Relaxed structures from a DFT study of S substituting for Si at the coincidence interface of tetragonal MoSi2(110) with Ru(0001)

They can include metastable forms and reference structures, such as a clean host or a free molecule. Learned potentials proposed many of the starting structures, and made any amorphous part.

A periodic cell (Mo42Ru76SSi83), relaxed in r2SCAN with the first 40 atoms held:
202
Lattice="11.2827 3.9183 0 2.2264 11.755 0 -0.1415 0.4858 22.0889" pbc="T T T"
Ru 4.517 6.763 18.339
Ru 7.718 11.385 18.328
Ru 2.118 11.882 18.348
Ru 8.414 4.146 18.404
Ru 5.794 4.339 18.433
Ru 3.049 4.601 18.406
Ru 10.044 6.391 18.44
Ru 10.327 11.201 18.42
Ru 9.198 13.716 18.431
Ru 4.152 2.087 18.53
Ru 1.459 2.294 18.458
Ru 1.868 7.049 18.457
Ru 11.603 8.72 18.48
Ru 8.821 8.961 18.473
Ru 7.291 6.722 18.571
Ru 6.128 9.218 18.63
Ru 3.401 9.275 18.559
Ru 4.854 11.588 18.589
Ru 11.992 13.379 18.613
Si 0.218 2.161 20.59
Si 4.746 4.825 20.564
Si 9.343 4.796 20.554
Si 2.537 6.048 20.6
Si 4.74 10 20.601
Si 9.266 10.03 20.606
Si 9.257 12.56 20.561
Mo 2.497 3.477 20.746
Mo 4.809 7.426 20.72
Si 2.464 8.647 20.668
Si 7.117 8.63 20.689
Mo 2.495 11.251 20.725
Mo 6.958 11.342 20.727
Mo 11.532 11.267 20.733
Si 4.717 12.712 20.682
Si 4.84 2.19 20.785
Mo 7.038 3.479 20.784
Si 7.064 5.976 20.786
Mo 9.29 7.379 20.767
Si 11.446 14.008 20.783
Si 11.501 8.676 20.881
Si 3.788 6.256 0.835
Si 6.012 10.165 0.841
Si 3.743 11.456 0.848
Si 8.253 11.467 0.842
Si 1.514 2.326 0.867
Si 6.058 2.338 0.897
Si 3.773 3.631 0.857
Si 8.3 3.628 0.867
Mo 1.526 4.943 0.884
Mo 6.027 4.944 0.886
Mo 10.556 4.93 0.89
Si 8.303 6.246 0.881
Si 1.499 7.543 0.863
Si 10.514 7.536 0.917
Si 6.027 7.554 0.863
Mo 3.768 8.848 0.869
Mo 8.27 8.869 0.874
Si 10.538 10.166 0.858
Mo 5.996 12.78 0.875
Mo 10.525 12.755 0.88
Si 12.801 14.078 0.875
Si 0.372 1.656 3.127
Mo 2.639 2.975 3.136
Mo 7.161 2.974 3.14
Si 4.906 4.289 3.132
Si 9.429 4.285 3.133
Si 2.627 5.583 3.136
Si 7.141 5.583 3.121
Mo 4.89 6.894 3.136
Mo 9.404 6.895 3.146
Si 2.643 8.206 3.12
Si 7.153 8.211 3.124
Si 11.676 8.208 3.135
Si 4.871 9.498 3.123
Si 9.386 9.503 3.13
Mo 2.622 10.807 3.14
Mo 7.134 10.814 3.136
Mo 11.654 10.81 3.14
Si 4.882 12.121 3.129
Si 9.399 12.121 3.13
Si 7.113 13.417 3.131
Si 11.634 13.412 3.126
Si 1.508 2.32 5.386
Si 6.039 2.329 5.393
Si 3.738 3.615 5.387
Si 8.272 3.62 5.402
Mo 1.498 4.928 5.392
Mo 6.02 4.934 5.382
Mo 10.534 4.928 5.399
Si 3.761 6.245 5.379
Si 8.283 6.239 5.403
Si 1.482 7.538 5.389
Si 5.993 7.534 5.396
Si 10.512 7.531 5.407
Mo 3.749 8.846 5.397
Mo 8.264 8.847 5.392
Si 6.013 10.166 5.4
Si 10.533 10.162 5.399
Si 3.731 11.454 5.398
Si 8.242 11.454 5.396
Mo 5.99 12.772 5.393
Mo 10.509 12.769 5.394
Si 12.785 14.079 5.397
Si 4.905 4.293 7.559
Si 7.153 8.204 7.623
Si 9.367 9.493 7.648
Mo 11.644 10.797 7.646
Si 7.117 13.405 7.634
Si 11.617 13.404 7.638
Si 0.371 1.656 7.685
Mo 2.629 2.982 7.651
Mo 7.139 2.988 7.655
Si 9.415 4.271 7.686
Si 2.595 5.598 7.66
Si 7.13 5.57 7.691
Mo 4.864 6.873 7.651
Mo 9.4 6.87 7.67
Si 2.619 8.199 7.676
Si 11.638 8.188 7.662
Si 4.875 9.5 7.666
Mo 2.621 10.806 7.661
Mo 7.113 10.814 7.65
Si 4.873 12.123 7.678
Si 9.373 12.116 7.668
S 3.661 3.637 9.829
Si 6.026 7.532 9.758
Si 10.453 10.265 9.818
Mo 10.503 12.745 9.831
Mo 1.497 4.859 9.86
Mo 5.922 4.899 9.89
Mo 10.548 4.884 9.893
Mo 3.754 8.848 9.873
Mo 8.238 8.847 9.857
Mo 5.983 12.904 9.873
Si 8.34 13.968 9.898
Si 12.691 14.039 9.857
Si 1.422 2.272 10.036
Si 8.237 6.192 10.042
Si 10.418 7.599 9.961
Si 6.037 10.137 10.043
Si 3.758 11.361 9.959
Si 8.251 3.673 10.057
Si 3.721 6.305 10.113
Si 1.512 7.477 10.054
Si 8.176 11.444 10.086
Ru 2.958 3.078 11.966
Ru 11.442 7.044 12.029
Ru 10.302 9.517 12.018
Ru 3.646 12.498 12.041
Ru 5.654 2.855 12.12
Ru 2.146 10.248 12.092
Ru 7.234 5.058 12.197
Ru 4.473 5.302 12.24
Ru 1.809 5.571 12.246
Ru 8.758 7.286 12.151
Ru 5.981 7.542 12.166
Ru 3.255 7.741 12.24
Ru 7.531 9.858 12.183
Ru 4.829 10.036 12.168
Ru 11.779 11.91 12.185
Ru 9.158 12.105 12.219
Ru 6.393 12.205 12.234
Ru 10.612 14.288 12.187
Ru 9.857 4.855 12.303
Ru 4.209 2.106 14.229
Ru 1.51 2.326 14.246
Ru 11.603 8.699 14.219
Ru 10.403 11.122 14.233
Ru 2.199 11.807 14.247
Ru 8.468 4.152 14.342
Ru 5.798 4.374 14.305
Ru 3.013 4.551 14.261
Ru 10.063 6.474 14.265
Ru 7.316 6.67 14.252
Ru 4.587 6.864 14.275
Ru 1.832 7.088 14.336
Ru 8.852 8.914 14.263
Ru 6.109 9.13 14.253
Ru 3.39 9.344 14.289
Ru 7.666 11.382 14.323
Ru 4.914 11.612 14.264
Ru 11.975 13.463 14.258
Ru 9.175 13.697 14.262
Ru 2.909 2.994 16.345
Ru 9.907 4.874 16.295
Ru 4.457 5.236 16.285
Ru 11.788 11.875 16.347
Ru 9.112 12.097 16.279
Ru 3.614 12.489 16.349
Ru 5.609 2.779 16.374
Ru 7.18 5.13 16.39
Ru 1.714 5.482 16.376
Ru 11.48 7.131 16.375
Ru 8.732 7.345 16.352
Ru 5.996 7.56 16.392
Ru 3.272 7.777 16.36
Ru 10.27 9.58 16.374
Ru 7.517 9.78 16.362
Ru 4.801 10.021 16.372
Ru 2.08 10.229 16.381
Ru 6.323 12.284 16.375
Ru 10.654 14.3 16.376

A periodic cell (Mo42Ru76SSi83), relaxed in r2SCAN with the first 40 atoms held:
202
Lattice="11.2827 3.9183 0 2.2264 11.755 0 -0.1415 0.4858 22.0889" pbc="T T T"
Ru 4.517 6.763 18.339
Ru 7.718 11.385 18.328
Ru 2.118 11.882 18.348
Ru 8.414 4.146 18.404
Ru 5.794 4.339 18.433
Ru 3.049 4.601 18.406
Ru 10.044 6.391 18.44
Ru 10.327 11.201 18.42
Ru 9.198 13.716 18.431
Ru 4.152 2.087 18.53
Ru 1.459 2.294 18.458
Ru 1.868 7.049 18.457
Ru 11.603 8.72 18.48
Ru 8.821 8.961 18.473
Ru 7.291 6.722 18.571
Ru 6.128 9.218 18.63
Ru 3.401 9.275 18.559
Ru 4.854 11.588 18.589
Ru 11.992 13.379 18.613
Si 0.218 2.161 20.59
Si 4.746 4.825 20.564
Si 9.343 4.796 20.554
Si 2.537 6.048 20.6
Si 4.74 10 20.601
Si 9.266 10.03 20.606
Si 9.257 12.56 20.561
Mo 2.497 3.477 20.746
Mo 4.809 7.426 20.72
Si 2.464 8.647 20.668
Si 7.117 8.63 20.689
Mo 2.495 11.251 20.725
Mo 6.958 11.342 20.727
Mo 11.532 11.267 20.733
Si 4.717 12.712 20.682
Si 4.84 2.19 20.785
Mo 7.038 3.479 20.784
Si 7.064 5.976 20.786
Mo 9.29 7.379 20.767
Si 11.446 14.008 20.783
Si 11.501 8.676 20.881
Si 3.795 6.264 0.835
Si 6.019 10.174 0.841
Si 3.751 11.465 0.846
Si 8.26 11.474 0.841
Si 1.525 2.335 0.869
Si 6.063 2.346 0.891
Si 3.78 3.64 0.858
Si 8.307 3.636 0.864
Mo 10.565 4.939 0.896
Mo 1.534 4.952 0.886
Mo 6.034 4.953 0.89
Si 8.31 6.254 0.88
Si 10.522 7.545 0.916
Si 1.506 7.551 0.861
Si 6.033 7.561 0.862
Mo 3.775 8.858 0.873
Mo 8.279 8.877 0.877
Si 10.546 10.175 0.858
Mo 6.004 12.788 0.878
Mo 10.533 12.764 0.882
Si 12.809 14.087 0.873
Si 0.392 1.676 3.125
Mo 2.654 2.992 3.144
Mo 7.171 2.989 3.135
Si 4.917 4.305 3.136
Si 9.448 4.305 3.127
Si 2.642 5.6 3.139
Si 7.148 5.599 3.123
Mo 4.904 6.91 3.141
Si 2.658 8.221 3.121
Si 7.167 8.23 3.123
Si 11.694 8.226 3.139
Si 4.884 9.516 3.123
Si 9.401 9.52 3.128
Mo 2.634 10.831 3.143
Mo 7.148 10.831 3.138
Mo 11.668 10.828 3.142
Si 4.898 12.139 3.133
Si 9.411 12.137 3.13
Si 7.127 13.434 3.134
Si 11.648 13.426 3.119
Mo 9.423 6.907 3.15
Si 8.27 3.634 5.323
Si 1.544 2.352 5.402
Si 6.059 2.356 5.415
Si 3.769 3.646 5.407
Mo 10.534 4.939 5.438
Mo 1.517 4.951 5.397
Mo 6.041 4.96 5.395
Si 3.779 6.266 5.393
Si 8.289 6.281 5.383
Si 1.504 7.554 5.392
Si 6.008 7.565 5.391
Si 10.534 7.556 5.409
Mo 3.766 8.876 5.399
Mo 8.288 8.872 5.39
Si 6.034 10.193 5.401
Si 10.553 10.185 5.4
Si 3.751 11.479 5.399
Si 8.262 11.482 5.396
Mo 6.012 12.797 5.396
Mo 10.534 12.797 5.394
Si 12.81 14.085 5.379
Mo 7.201 3.034 7.637
Si 7.185 8.246 7.62
Mo 7.143 10.847 7.638
Mo 11.671 10.82 7.642
Si 11.656 13.367 7.64
Si 0.494 1.739 7.7
Mo 2.668 3.016 7.662
Si 4.927 4.309 7.669
S 9.499 4.347 7.673
Si 2.632 5.602 7.701
Si 7.106 5.657 7.669
Mo 4.884 6.921 7.65
Mo 9.427 6.865 7.652
Si 2.643 8.227 7.674
Si 11.674 8.226 7.668
Si 4.9 9.531 7.665
Si 9.397 9.534 7.652
Mo 2.61 10.854 7.656
Si 4.911 12.149 7.683
Si 9.397 12.154 7.665
Si 7.141 13.458 7.655
Mo 10.573 4.917 9.816
Si 6.058 7.597 9.758
Mo 8.28 8.886 9.84
Mo 10.525 12.797 9.834
Si 8.352 14.026 9.813
Mo 1.471 4.917 9.897
Mo 6.042 4.991 9.876
Si 10.439 7.648 9.934
Mo 3.776 8.877 9.866
Si 10.503 10.301 9.853
Si 3.801 11.388 9.94
Mo 6.022 12.851 9.884
Si 12.72 14.071 9.869
Si 1.543 2.336 10.042
Si 3.819 3.699 9.969
Si 8.279 6.239 10.045
Si 3.75 6.297 10.034
Si 1.541 7.515 10.066
Si 6.062 10.191 10.055
Si 8.217 11.466 10.072
Si 8.295 3.712 10.184
Ru 5.568 2.855 11.996
Ru 11.422 7.021 11.972
Ru 10.264 9.514 12.047
Ru 3.617 12.479 12.026
Ru 2.878 3.042 12.066
Ru 2.12 10.223 12.12
Ru 7.22 5.047 12.214
Ru 4.411 5.268 12.162
Ru 8.729 7.286 12.158
Ru 5.957 7.513 12.157
Ru 3.229 7.719 12.214
Ru 7.511 9.839 12.187
Ru 4.81 10.021 12.176
Ru 11.763 11.895 12.186
Ru 9.139 12.095 12.217
Ru 10.587 14.261 12.229
Ru 9.852 4.847 12.263
Ru 1.756 5.554 12.284
Ru 6.38 12.189 12.263
Ru 4.202 2.093 14.24
Ru 11.571 8.685 14.233
Ru 10.388 11.115 14.238
Ru 2.182 11.8 14.239
Ru 1.482 2.311 14.253
Ru 8.458 4.143 14.338
Ru 5.774 4.359 14.28
Ru 3.003 4.548 14.267
Ru 10.052 6.458 14.251
Ru 7.298 6.663 14.255
Ru 4.563 6.84 14.251
Ru 1.823 7.081 14.343
Ru 8.835 8.905 14.273
Ru 6.09 9.112 14.252
Ru 3.379 9.324 14.286
Ru 7.654 11.368 14.327
Ru 4.895 11.597 14.27
Ru 11.961 13.447 14.267
Ru 9.133 13.694 14.258
Ru 2.898 2.988 16.347
Ru 9.9 4.869 16.291
Ru 4.451 5.233 16.28
Ru 11.779 11.869 16.349
Ru 9.102 12.095 16.279
Ru 3.603 12.479 16.349
Ru 5.597 2.78 16.371
Ru 7.17 5.119 16.385
Ru 1.709 5.476 16.376
Ru 11.466 7.122 16.373
Ru 8.726 7.334 16.352
Ru 5.984 7.549 16.389
Ru 3.27 7.767 16.359
Ru 10.259 9.576 16.378
Ru 7.506 9.772 16.364
Ru 4.792 10.01 16.37
Ru 2.073 10.225 16.38
Ru 6.316 12.277 16.38
Ru 10.642 14.296 16.375

A periodic cell (Mo42Ru76SSi83), relaxed in r2SCAN with the first 40 atoms held:
202
Lattice="11.2827 3.9183 0 2.2264 11.755 0 -0.1415 0.4858 22.0889" pbc="T T T"
Ru 4.517 6.763 18.339
Ru 7.718 11.385 18.328
Ru 2.118 11.882 18.348
Ru 8.414 4.146 18.404
Ru 5.794 4.339 18.433
Ru 3.049 4.601 18.406
Ru 10.044 6.391 18.44
Ru 10.327 11.201 18.42
Ru 9.198 13.716 18.431
Ru 4.152 2.087 18.53
Ru 1.459 2.294 18.458
Ru 1.868 7.049 18.457
Ru 11.603 8.72 18.48
Ru 8.821 8.961 18.473
Ru 7.291 6.722 18.571
Ru 6.128 9.218 18.63
Ru 3.401 9.275 18.559
Ru 4.854 11.588 18.589
Ru 11.992 13.379 18.613
Si 0.218 2.161 20.59
Si 4.746 4.825 20.564
Si 9.343 4.796 20.554
Si 2.537 6.048 20.6
Si 4.74 10 20.601
Si 9.266 10.03 20.606
Si 9.257 12.56 20.561
Mo 2.497 3.477 20.746
Mo 4.809 7.426 20.72
Si 2.464 8.647 20.668
Si 7.117 8.63 20.689
Mo 2.495 11.251 20.725
Mo 6.958 11.342 20.727
Mo 11.532 11.267 20.733
Si 4.717 12.712 20.682
Si 4.84 2.19 20.785
Mo 7.038 3.479 20.784
Si 7.064 5.976 20.786
Mo 9.29 7.379 20.767
Si 11.446 14.008 20.783
Si 11.501 8.676 20.881
Si 3.779 6.271 0.835
Si 6.004 10.183 0.838
Si 3.735 11.474 0.848
Si 8.244 11.484 0.841
Si 1.508 2.343 0.87
Si 6.049 2.356 0.898
Si 3.765 3.647 0.861
Si 8.291 3.644 0.868
Mo 10.549 4.947 0.891
Mo 1.519 4.959 0.885
Mo 6.018 4.96 0.889
Si 8.293 6.261 0.883
Si 1.49 7.559 0.86
Si 6.019 7.569 0.862
Si 10.505 7.552 0.917
Mo 3.76 8.864 0.867
Mo 8.262 8.885 0.873
Si 10.529 10.182 0.856
Mo 5.989 12.796 0.876
Mo 10.517 12.771 0.88
Si 12.793 14.095 0.874
Si 0.359 1.69 3.132
Mo 2.624 3.009 3.142
Mo 7.144 3.006 3.144
Si 4.889 4.32 3.139
Si 9.413 4.318 3.133
Si 2.611 5.614 3.138
Si 7.12 5.612 3.132
Mo 4.873 6.924 3.136
Mo 9.388 6.926 3.147
Si 2.627 8.237 3.115
Si 7.136 8.241 3.121
Si 11.662 8.239 3.137
Si 4.858 9.532 3.112
Si 9.368 9.534 3.126
Mo 2.606 10.84 3.136
Mo 7.117 10.846 3.134
Mo 11.636 10.841 3.136
Si 4.866 12.156 3.132
Si 9.38 12.154 3.127
Si 11.617 13.444 3.121
Si 7.096 13.451 3.136
Si 1.493 2.375 5.409
Si 6.012 2.377 5.406
Si 3.722 3.665 5.411
Si 8.246 3.669 5.398
Mo 1.471 4.982 5.398
Mo 5.991 4.978 5.399
Mo 10.513 4.975 5.4
Si 3.739 6.286 5.383
Si 8.259 6.285 5.403
Si 1.452 7.579 5.375
Si 5.967 7.579 5.392
Si 10.493 7.578 5.406
Mo 3.726 8.896 5.38
Mo 8.239 8.892 5.386
Si 5.987 10.212 5.398
Si 10.503 10.207 5.382
Si 3.707 11.505 5.397
Si 8.213 11.502 5.393
Mo 5.966 12.82 5.398
Mo 10.485 12.81 5.389
Si 12.759 14.13 5.383
Mo 4.827 6.937 7.65
Si 2.607 8.268 7.566
Si 7.115 8.257 7.619
Si 9.323 9.55 7.628
Mo 7.079 10.864 7.638
Si 11.58 13.492 7.617
Si 0.351 1.726 7.689
Mo 2.582 3.046 7.68
Mo 7.115 3.046 7.656
Si 4.86 4.338 7.678
Si 9.385 4.349 7.691
Si 2.58 5.627 7.68
Si 7.1 5.637 7.678
Mo 9.371 6.945 7.658
Si 11.611 8.253 7.672
Si 4.835 9.556 7.674
Mo 2.581 10.86 7.655
Mo 11.619 10.876 7.656
Si 4.838 12.179 7.677
Si 9.334 12.177 7.656
Si 7.062 13.476 7.655
Si 5.949 7.641 9.763
Si 10.311 10.308 9.804
Mo 10.487 12.804 9.813
Si 8.268 14.045 9.827
Mo 5.971 5.011 9.898
Mo 10.54 4.998 9.883
Mo 1.384 5.061 9.884
S 1.394 7.567 9.923
Mo 3.641 8.876 9.861
Mo 8.189 8.903 9.857
Si 3.725 11.39 9.932
Mo 5.946 12.866 9.885
Si 12.623 14.222 9.884
Si 1.504 2.375 10.033
Si 3.723 3.75 9.971
Si 8.225 6.268 10.004
Si 10.39 7.672 9.958
Si 5.984 10.201 10.034
Si 8.237 3.742 10.081
Si 3.722 6.296 10.098
Si 8.122 11.511 10.109
Ru 11.474 7.059 11.977
Ru 10.305 9.508 11.995
Ru 3.657 12.49 12.011
Ru 5.615 2.844 12.053
Ru 2.931 3.016 12.097
Ru 8.77 7.263 12.135
Ru 2.148 10.205 12.103
Ru 11.834 11.864 12.101
Ru 7.256 5.026 12.21
Ru 4.456 5.252 12.218
Ru 6.014 7.477 12.157
Ru 7.525 9.83 12.197
Ru 4.829 9.999 12.159
Ru 9.178 12.094 12.208
Ru 10.624 14.272 12.183
Ru 9.89 4.826 12.302
Ru 1.812 5.503 12.308
Ru 3.302 7.704 12.255
Ru 6.406 12.185 12.256
Ru 4.225 2.082 14.244
Ru 11.59 8.691 14.242
Ru 10.428 11.111 14.212
Ru 2.214 11.785 14.249
Ru 11.974 13.425 14.236
Ru 9.174 13.687 14.245
Ru 1.498 2.308 14.256
Ru 8.482 4.13 14.343
Ru 5.806 4.353 14.294
Ru 3.029 4.532 14.293
Ru 10.075 6.461 14.256
Ru 7.337 6.65 14.254
Ru 4.603 6.839 14.272
Ru 1.847 7.072 14.336
Ru 8.862 8.897 14.256
Ru 6.108 9.103 14.25
Ru 3.394 9.324 14.295
Ru 7.683 11.363 14.32
Ru 4.916 11.586 14.26
Ru 9.915 4.865 16.291
Ru 4.469 5.228 16.289
Ru 11.793 11.867 16.343
Ru 9.122 12.088 16.271
Ru 3.619 12.473 16.35
Ru 5.615 2.77 16.37
Ru 2.911 2.977 16.353
Ru 7.187 5.117 16.387
Ru 1.717 5.476 16.381
Ru 11.479 7.123 16.376
Ru 8.739 7.334 16.352
Ru 6.004 7.547 16.389
Ru 3.281 7.767 16.363
Ru 10.267 9.58 16.38
Ru 7.521 9.77 16.359
Ru 4.805 10.009 16.372
Ru 2.078 10.216 16.383
Ru 6.329 12.27 16.374
Ru 10.66 14.286 16.374

A periodic cell (Mo42Ru76SSi83), relaxed in r2SCAN with the first 40 atoms held:
202
Lattice="11.2827 3.9183 0 2.2264 11.755 0 -0.1415 0.4858 22.0889" pbc="T T T"
Ru 4.517 6.763 18.339
Ru 7.718 11.385 18.328
Ru 2.118 11.882 18.348
Ru 8.414 4.146 18.404
Ru 5.794 4.339 18.433
Ru 3.049 4.601 18.406
Ru 10.044 6.391 18.44
Ru 10.327 11.201 18.42
Ru 9.198 13.716 18.431
Ru 4.152 2.087 18.53
Ru 1.459 2.294 18.458
Ru 1.868 7.049 18.457
Ru 11.603 8.72 18.48
Ru 8.821 8.961 18.473
Ru 7.291 6.722 18.571
Ru 6.128 9.218 18.63
Ru 3.401 9.275 18.559
Ru 4.854 11.588 18.589
Ru 11.992 13.379 18.613
Si 0.218 2.161 20.59
Si 4.746 4.825 20.564
Si 9.343 4.796 20.554
Si 2.537 6.048 20.6
Si 4.74 10 20.601
Si 9.266 10.03 20.606
Si 9.257 12.56 20.561
Mo 2.497 3.477 20.746
Mo 4.809 7.426 20.72
Si 2.464 8.647 20.668
Si 7.117 8.63 20.689
Mo 2.495 11.251 20.725
Mo 6.958 11.342 20.727
Mo 11.532 11.267 20.733
Si 4.717 12.712 20.682
Si 4.84 2.19 20.785
Mo 7.038 3.479 20.784
Si 7.064 5.976 20.786
Mo 9.29 7.379 20.767
Si 11.446 14.008 20.783
Si 11.501 8.676 20.881
Si 3.798 6.26 0.836
Si 6.023 10.169 0.843
Si 3.753 11.46 0.847
Si 8.264 11.471 0.843
Si 1.526 2.33 0.868
Si 6.069 2.342 0.899
Si 3.785 3.636 0.857
Si 8.31 3.631 0.865
Mo 1.538 4.947 0.883
Mo 6.038 4.949 0.889
Mo 10.567 4.934 0.889
Si 8.312 6.249 0.883
Si 1.51 7.547 0.863
Si 10.524 7.54 0.917
Si 6.037 7.557 0.864
Mo 3.779 8.853 0.869
Mo 8.281 8.873 0.873
Si 10.548 10.171 0.86
Mo 6.008 12.784 0.876
Mo 10.536 12.759 0.881
Si 12.811 14.081 0.875
Si 0.395 1.665 3.126
Mo 2.663 2.985 3.136
Mo 7.181 2.981 3.143
Si 4.926 4.297 3.137
Si 9.446 4.291 3.125
Si 2.65 5.593 3.137
Si 7.158 5.589 3.13
Mo 4.91 6.902 3.138
Mo 9.424 6.903 3.144
Si 2.662 8.213 3.123
Si 7.174 8.219 3.126
Si 11.699 8.217 3.136
Si 4.891 9.506 3.123
Si 9.407 9.512 3.13
Mo 2.64 10.816 3.137
Mo 7.155 10.821 3.137
Mo 11.674 10.818 3.139
Si 4.904 12.13 3.131
Si 9.419 12.129 3.134
Si 7.135 13.425 3.134
Si 11.654 13.419 3.127
Si 1.555 2.341 5.383
Si 6.068 2.342 5.407
Si 3.781 3.633 5.406
Si 8.3 3.632 5.401
Mo 1.525 4.947 5.39
Mo 6.05 4.946 5.392
Mo 10.563 4.94 5.388
Si 3.79 6.254 5.389
Si 8.313 6.252 5.402
Si 1.512 7.546 5.394
Si 6.02 7.548 5.393
Si 10.545 7.547 5.396
Mo 3.774 8.861 5.398
Mo 8.295 8.862 5.394
Si 6.041 10.178 5.401
Si 10.562 10.175 5.402
Si 3.76 11.464 5.389
Si 8.269 11.468 5.402
Mo 6.023 12.777 5.39
Mo 10.54 12.777 5.398
Si 12.81 14.09 5.398
Si 0.406 1.668 7.582
Mo 2.675 2.994 7.613
Si 7.191 8.225 7.618
Si 11.682 8.206 7.647
Si 11.652 13.417 7.64
Mo 7.186 3.001 7.662
Si 4.934 4.298 7.661
Si 9.459 4.298 7.7
Si 2.645 5.575 7.689
Si 7.176 5.595 7.664
Mo 4.9 6.896 7.653
Mo 9.445 6.891 7.664
Si 2.651 8.201 7.674
Si 4.903 9.513 7.667
Si 9.408 9.516 7.659
Mo 2.651 10.818 7.662
Mo 7.144 10.837 7.659
Mo 11.688 10.804 7.662
Si 4.901 12.134 7.667
Si 9.408 12.132 7.671
Si 7.132 13.438 7.654
Si 6.078 7.572 9.753
Mo 8.272 8.891 9.848
Mo 10.536 12.772 9.841
Si 12.728 14.078 9.846
Mo 1.517 4.787 9.883
Mo 6.076 4.986 9.881
Mo 10.676 4.96 9.883
Mo 3.787 8.827 9.875
Si 10.526 10.276 9.864
Mo 5.928 12.882 9.88
Si 8.355 13.992 9.858
Si 3.921 3.714 9.971
Si 8.32 6.222 10.018
Si 3.761 6.272 10.027
Si 10.402 7.663 9.974
Si 6.061 10.169 10.044
Si 3.784 11.306 9.991
S 1.571 2.345 10.065
Si 8.344 3.704 10.086
Si 1.545 7.489 10.08
Si 8.221 11.451 10.073
Ru 5.566 2.871 12.021
Ru 2.849 3.051 12.015
Ru 11.396 7.023 12.034
Ru 10.252 9.519 12.069
Ru 2.119 10.233 12.105
Ru 3.61 12.465 12.092
Ru 7.224 5.048 12.211
Ru 4.41 5.283 12.161
Ru 1.742 5.575 12.249
Ru 8.718 7.285 12.154
Ru 5.943 7.522 12.154
Ru 3.225 7.724 12.22
Ru 7.507 9.848 12.188
Ru 4.815 10.027 12.169
Ru 11.753 11.901 12.191
Ru 9.136 12.102 12.218
Ru 6.387 12.204 12.242
Ru 10.579 14.284 12.197
Ru 9.837 4.846 12.28
Ru 4.194 2.102 14.231
Ru 2.995 4.552 14.246
Ru 11.571 8.691 14.228
Ru 10.381 11.123 14.242
Ru 2.175 11.795 14.248
Ru 1.481 2.315 14.267
Ru 8.452 4.144 14.345
Ru 5.775 4.368 14.28
Ru 10.039 6.464 14.257
Ru 7.29 6.665 14.254
Ru 4.559 6.843 14.253
Ru 1.817 7.085 14.339
Ru 8.825 8.908 14.279
Ru 6.087 9.116 14.254
Ru 3.373 9.328 14.284
Ru 7.649 11.374 14.328
Ru 4.904 11.6 14.269
Ru 11.95 13.455 14.259
Ru 9.135 13.699 14.255
Ru 2.898 2.996 16.344
Ru 9.896 4.871 16.294
Ru 4.444 5.233 16.275
Ru 11.778 11.872 16.347
Ru 9.099 12.099 16.28
Ru 5.595 2.784 16.369
Ru 7.167 5.122 16.387
Ru 1.708 5.478 16.373
Ru 11.463 7.128 16.376
Ru 8.721 7.336 16.353
Ru 5.982 7.551 16.39
Ru 3.266 7.769 16.357
Ru 10.258 9.578 16.376
Ru 7.501 9.776 16.365
Ru 4.79 10.014 16.37
Ru 2.069 10.223 16.381
Ru 6.316 12.282 16.378
Ru 3.603 12.477 16.351
Ru 10.64 14.297 16.375
